Relaxed structures from a DFT study of CH3CH2CH adsorbed on Ir(211)

They can include metastable forms and reference structures, such as a clean host or a free molecule. Learned potentials proposed many of the starting structures, and made any amorphous part.

A slab (C3H6Ir72), relaxed in rev-vdW-DF2 with the first 36 atoms held:
81
Lattice="10.5678 0 0 -2.1136 10.3543 0 0 0 27.5" pbc="T T F"
Ir 9.511 0.863 6
Ir 7.397 2.589 6
Ir 5.284 4.314 6
Ir 3.17 6.04 6
Ir 1.057 7.766 6
Ir -1.057 9.492 6
Ir 3.523 0 6.788
Ir 1.409 1.726 6.788
Ir -0.705 3.451 6.788
Ir 7.75 5.177 6.788
Ir 5.636 6.903 6.788
Ir 3.523 8.629 6.788
Ir 5.988 0.863 7.575
Ir 3.875 2.589 7.575
Ir 1.761 4.314 7.575
Ir -0.352 6.04 7.575
Ir 8.102 7.766 7.575
Ir 5.988 9.492 7.575
Ir 0 0 8.363
Ir 8.454 1.726 8.363
Ir 6.341 3.451 8.363
Ir 4.227 5.177 8.363
Ir 2.114 6.903 8.363
Ir 0 8.629 8.363
Ir 2.466 0.863 9.151
Ir 0.352 2.589 9.151
Ir 8.806 4.314 9.151
Ir 6.693 6.04 9.151
Ir 4.579 7.766 9.151
Ir 2.466 9.492 9.151
Ir 7.045 0 9.938
Ir 4.932 1.726 9.938
Ir 2.818 3.451 9.938
Ir 0.705 5.177 9.938
Ir -1.409 6.903 9.938
Ir 7.045 8.629 9.938
Ir 9.496 0.844 10.722
Ir 7.382 2.569 10.718
Ir 5.274 4.294 10.716
Ir 3.155 6.021 10.719
Ir 1.039 7.751 10.716
Ir -1.073 9.472 10.718
Ir 1.392 1.699 11.456
Ir 9.84 3.43 11.455
Ir 7.732 5.151 11.458
Ir 5.615 6.872 11.46
Ir 3.497 8.601 11.46
Ir 1.387 10.332 11.457
Ir 5.989 0.871 12.26
Ir 3.884 2.603 12.253
Ir 1.766 4.321 12.258
Ir -0.34 6.051 12.254
Ir 8.111 7.767 12.261
Ir 5.993 9.496 12.256
Ir 6.344 3.453 13.145
Ir 4.229 5.171 13.131
Ir 2.107 6.903 13.128
Ir 0.001 8.631 13.143
Ir 8.451 1.727 13.154
Ir -2.112 10.352 13.153
Ir 2.454 0.858 13.782
Ir 0.322 2.551 13.761
Ir 8.805 4.301 13.783
Ir 6.683 6.029 13.782
Ir 4.574 7.758 13.78
Ir 2.457 9.48 13.781
Ir 4.866 1.657 14.499
Ir 9.106 6.823 14.5
Ir 6.99 8.555 14.502
Ir 4.87 10.285 14.501
Ir 2.736 3.398 14.562
Ir 0.669 5.086 14.572
H 3.198 6.385 16.007
C 1.992 4.593 16.089
H 1.497 3.929 16.826
H 4.739 4.572 16.776
C 2.847 5.651 16.751
C 4.053 5.054 17.49
H 2.21 6.204 17.466
H 4.605 5.843 18.022
H 3.738 4.297 18.224

A slab (C3H6Ir72), relaxed in rev-vdW-DF2 with the first 36 atoms held:
81
Lattice="10.5678 0 0 -2.1136 10.3543 0 0 0 27.5" pbc="T T F"
Ir 9.511 0.863 6
Ir 7.397 2.589 6
Ir 5.284 4.314 6
Ir 3.17 6.04 6
Ir 1.057 7.766 6
Ir -1.057 9.492 6
Ir 3.523 0 6.788
Ir 1.409 1.726 6.788
Ir -0.705 3.451 6.788
Ir 7.75 5.177 6.788
Ir 5.636 6.903 6.788
Ir 3.523 8.629 6.788
Ir 5.988 0.863 7.575
Ir 3.875 2.589 7.575
Ir 1.761 4.314 7.575
Ir -0.352 6.04 7.575
Ir 8.102 7.766 7.575
Ir 5.988 9.492 7.575
Ir 0 0 8.363
Ir 8.454 1.726 8.363
Ir 6.341 3.451 8.363
Ir 4.227 5.177 8.363
Ir 2.114 6.903 8.363
Ir 0 8.629 8.363
Ir 2.466 0.863 9.151
Ir 0.352 2.589 9.151
Ir 8.806 4.314 9.151
Ir 6.693 6.04 9.151
Ir 4.579 7.766 9.151
Ir 2.466 9.492 9.151
Ir 7.045 0 9.938
Ir 4.932 1.726 9.938
Ir 2.818 3.451 9.938
Ir 0.705 5.177 9.938
Ir -1.409 6.903 9.938
Ir 7.045 8.629 9.938
Ir 9.495 0.843 10.718
Ir 7.382 2.57 10.722
Ir 5.268 4.295 10.718
Ir 3.16 6.02 10.716
Ir 1.041 7.747 10.719
Ir -1.074 9.477 10.716
Ir 1.387 1.703 11.457
Ir 9.847 3.424 11.456
Ir 7.726 5.156 11.455
Ir 5.619 6.876 11.458
Ir 3.502 8.598 11.46
Ir 1.383 10.327 11.46
Ir 5.992 0.867 12.256
Ir 3.875 2.597 12.26
Ir 1.771 4.329 12.253
Ir -0.347 6.047 12.258
Ir 8.114 7.777 12.254
Ir 5.997 9.493 12.261
Ir 0.001 0.002 13.144
Ir 4.23 5.179 13.145
Ir 2.115 6.896 13.131
Ir -0.007 8.629 13.129
Ir 8.456 1.723 13.154
Ir 6.338 3.452 13.154
Ir 2.456 0.852 13.781
Ir 0.341 2.584 13.782
Ir 8.776 4.277 13.761
Ir 6.692 6.027 13.783
Ir 4.569 7.754 13.782
Ir 2.461 9.484 13.78
Ir 4.87 1.657 14.501
Ir 2.752 3.382 14.499
Ir 6.992 8.548 14.5
Ir 4.877 10.28 14.502
Ir 0.622 5.124 14.562
Ir 9.123 6.811 14.572
H 1.088 8.104 16.012
C -0.123 6.315 16.09
H -0.62 5.65 16.824
H 2.62 6.283 16.782
C 0.733 7.369 16.755
C 1.936 6.769 17.495
H 0.095 7.924 17.469
H 2.492 7.556 18.026
H 1.618 6.014 18.231

A slab (C3H6Ir72), relaxed in rev-vdW-DF2 with the first 36 atoms held:
81
Lattice="10.5678 0 0 -2.1136 10.3543 0 0 0 27.5" pbc="T T F"
Ir 9.511 0.863 6
Ir 7.397 2.589 6
Ir 5.284 4.314 6
Ir 3.17 6.04 6
Ir 1.057 7.766 6
Ir -1.057 9.492 6
Ir 3.523 0 6.788
Ir 1.409 1.726 6.788
Ir -0.705 3.451 6.788
Ir 7.75 5.177 6.788
Ir 5.636 6.903 6.788
Ir 3.523 8.629 6.788
Ir 5.988 0.863 7.575
Ir 3.875 2.589 7.575
Ir 1.761 4.314 7.575
Ir -0.352 6.04 7.575
Ir 8.102 7.766 7.575
Ir 5.988 9.492 7.575
Ir 0 0 8.363
Ir 8.454 1.726 8.363
Ir 6.341 3.451 8.363
Ir 4.227 5.177 8.363
Ir 2.114 6.903 8.363
Ir 0 8.629 8.363
Ir 2.466 0.863 9.151
Ir 0.352 2.589 9.151
Ir 8.806 4.314 9.151
Ir 6.693 6.04 9.151
Ir 4.579 7.766 9.151
Ir 2.466 9.492 9.151
Ir 7.045 0 9.938
Ir 4.932 1.726 9.938
Ir 2.818 3.451 9.938
Ir 0.705 5.177 9.938
Ir -1.409 6.903 9.938
Ir 7.045 8.629 9.938
Ir 9.494 0.844 10.718
Ir 7.386 2.569 10.716
Ir 5.269 4.296 10.72
Ir 3.153 6.025 10.716
Ir 1.041 7.745 10.718
Ir -1.072 9.473 10.722
Ir 1.386 1.703 11.454
Ir 9.845 3.425 11.457
Ir 7.729 5.146 11.462
Ir 5.61 6.876 11.462
Ir 3.501 8.605 11.457
Ir 1.391 10.327 11.454
Ir 5.997 0.877 12.252
Ir 3.881 2.596 12.26
Ir 1.773 4.326 12.252
Ir -0.344 6.043 12.26
Ir 8.105 7.769 12.256
Ir 5.989 9.5 12.26
Ir 8.458 1.728 13.143
Ir 6.342 3.446 13.132
Ir 4.221 5.177 13.132
Ir 2.115 6.907 13.144
Ir 10.564 0 13.155
Ir 0.001 8.624 13.155
Ir 2.435 0.825 13.758
Ir 0.35 2.576 13.782
Ir 8.797 4.304 13.782
Ir 6.687 6.032 13.782
Ir 4.572 7.754 13.782
Ir 2.454 9.486 13.782
Ir 0.653 5.096 14.499
Ir 9.104 6.83 14.501
Ir 6.985 8.56 14.501
Ir 4.863 10.288 14.499
Ir 4.85 1.666 14.568
Ir 2.774 3.36 14.568
C 4.111 2.881 16.08
H 4.806 3.731 16.22
H 3.109 0.265 16.822
H 1.737 1.399 16.836
C 2.671 1.126 17.352
C 3.644 2.303 17.399
H 4.55 2.014 17.965
H 3.193 3.134 17.975
H 2.411 0.801 18.37

A slab (C3H6Ir72), relaxed in rev-vdW-DF2 with the first 36 atoms held:
81
Lattice="10.5678 0 0 -2.1136 10.3543 0 0 0 27.5" pbc="T T F"
Ir 9.511 0.863 6
Ir 7.397 2.589 6
Ir 5.284 4.314 6
Ir 3.17 6.04 6
Ir 1.057 7.766 6
Ir -1.057 9.492 6
Ir 3.523 0 6.788
Ir 1.409 1.726 6.788
Ir -0.705 3.451 6.788
Ir 7.75 5.177 6.788
Ir 5.636 6.903 6.788
Ir 3.523 8.629 6.788
Ir 5.988 0.863 7.575
Ir 3.875 2.589 7.575
Ir 1.761 4.314 7.575
Ir -0.352 6.04 7.575
Ir 8.102 7.766 7.575
Ir 5.988 9.492 7.575
Ir 0 0 8.363
Ir 8.454 1.726 8.363
Ir 6.341 3.451 8.363
Ir 4.227 5.177 8.363
Ir 2.114 6.903 8.363
Ir 0 8.629 8.363
Ir 2.466 0.863 9.151
Ir 0.352 2.589 9.151
Ir 8.806 4.314 9.151
Ir 6.693 6.04 9.151
Ir 4.579 7.766 9.151
Ir 2.466 9.492 9.151
Ir 7.045 0 9.938
Ir 4.932 1.726 9.938
Ir 2.818 3.451 9.938
Ir 0.705 5.177 9.938
Ir -1.409 6.903 9.938
Ir 7.045 8.629 9.938
Ir 9.494 0.848 10.716
Ir 7.382 2.569 10.719
Ir 5.269 4.295 10.722
Ir 3.154 6.021 10.719
Ir 1.046 7.746 10.716
Ir -1.072 9.473 10.721
Ir 1.383 1.699 11.461
Ir 9.841 3.428 11.457
Ir 7.732 5.15 11.454
Ir 5.613 6.88 11.454
Ir 3.504 8.602 11.457
Ir 1.388 10.324 11.461
Ir 5.996 0.865 12.26
Ir 3.878 2.592 12.256
Ir 1.762 4.323 12.26
Ir -0.344 6.054 12.252
Ir 8.107 7.772 12.258
Ir 5.999 9.504 12.251
Ir 10.562 0 13.133
Ir 8.455 1.729 13.143
Ir 2.116 6.904 13.143
Ir 0.001 8.623 13.134
Ir 6.342 3.448 13.156
Ir 4.224 5.178 13.156
Ir 2.459 0.854 13.781
Ir 0.344 2.577 13.781
Ir 8.794 4.309 13.782
Ir 6.662 6.002 13.76
Ir 4.576 7.752 13.783
Ir 2.456 9.481 13.781
Ir 4.876 1.652 14.501
Ir 2.757 3.383 14.501
Ir 0.636 5.109 14.499
Ir 4.879 10.273 14.499
Ir 9.079 6.848 14.568
Ir 7.006 8.539 14.562
C 8.345 8.063 16.072
H -1.542 8.913 16.264
H 7.175 6.559 17.098
C 7.809 7.428 17.336
H 6.133 8.784 17.663
H 8.669 7.043 17.916
C 7.027 8.431 18.197
H 7.645 9.309 18.439
H 6.708 7.965 19.14

A slab (C3H6Ir72), relaxed in rev-vdW-DF2 with the first 36 atoms held:
81
Lattice="10.5678 0 0 -2.1136 10.3543 0 0 0 27.5" pbc="T T F"
Ir 9.511 0.863 6
Ir 7.397 2.589 6
Ir 5.284 4.314 6
Ir 3.17 6.04 6
Ir 1.057 7.766 6
Ir -1.057 9.492 6
Ir 3.523 0 6.788
Ir 1.409 1.726 6.788
Ir -0.705 3.451 6.788
Ir 7.75 5.177 6.788
Ir 5.636 6.903 6.788
Ir 3.523 8.629 6.788
Ir 5.988 0.863 7.575
Ir 3.875 2.589 7.575
Ir 1.761 4.314 7.575
Ir -0.352 6.04 7.575
Ir 8.102 7.766 7.575
Ir 5.988 9.492 7.575
Ir 0 0 8.363
Ir 8.454 1.726 8.363
Ir 6.341 3.451 8.363
Ir 4.227 5.177 8.363
Ir 2.114 6.903 8.363
Ir 0 8.629 8.363
Ir 2.466 0.863 9.151
Ir 0.352 2.589 9.151
Ir 8.806 4.314 9.151
Ir 6.693 6.04 9.151
Ir 4.579 7.766 9.151
Ir 2.466 9.492 9.151
Ir 7.045 0 9.938
Ir 4.932 1.726 9.938
Ir 2.818 3.451 9.938
Ir 0.705 5.177 9.938
Ir -1.409 6.903 9.938
Ir 7.045 8.629 9.938
Ir 9.494 0.848 10.716
Ir 7.382 2.568 10.719
Ir 5.269 4.296 10.722
Ir 3.154 6.021 10.719
Ir 1.046 7.746 10.716
Ir -1.072 9.473 10.721
Ir 1.383 1.699 11.461
Ir 9.841 3.428 11.457
Ir 7.732 5.15 11.454
Ir 5.613 6.88 11.454
Ir 3.504 8.602 11.457
Ir 1.388 10.324 11.461
Ir 5.996 0.865 12.26
Ir 3.878 2.592 12.256
Ir 1.762 4.322 12.26
Ir -0.343 6.053 12.251
Ir 8.107 7.772 12.259
Ir 6 9.503 12.251
Ir 10.562 0 13.134
Ir 8.455 1.729 13.143
Ir 2.117 6.904 13.143
Ir 0.001 8.623 13.134
Ir 6.342 3.448 13.155
Ir 4.223 5.178 13.156
Ir 2.459 0.854 13.782
Ir 0.344 2.577 13.781
Ir 8.794 4.309 13.783
Ir 6.661 6.002 13.76
Ir 4.577 7.752 13.782
Ir 2.456 9.481 13.781
Ir 4.876 1.652 14.501
Ir 2.757 3.383 14.501
Ir 0.636 5.109 14.499
Ir 4.879 10.273 14.499
Ir 9.078 6.846 14.563
Ir 7.006 8.54 14.569
C 8.334 8.05 16.077
H -1.537 8.886 16.279
H 7.091 6.594 17.084
C 7.81 7.391 17.333
H -1.092 6.023 17.669
H 7.253 8.152 17.912
C 8.944 6.825 18.202
H -0.892 7.607 18.453
H 8.544 6.413 19.139
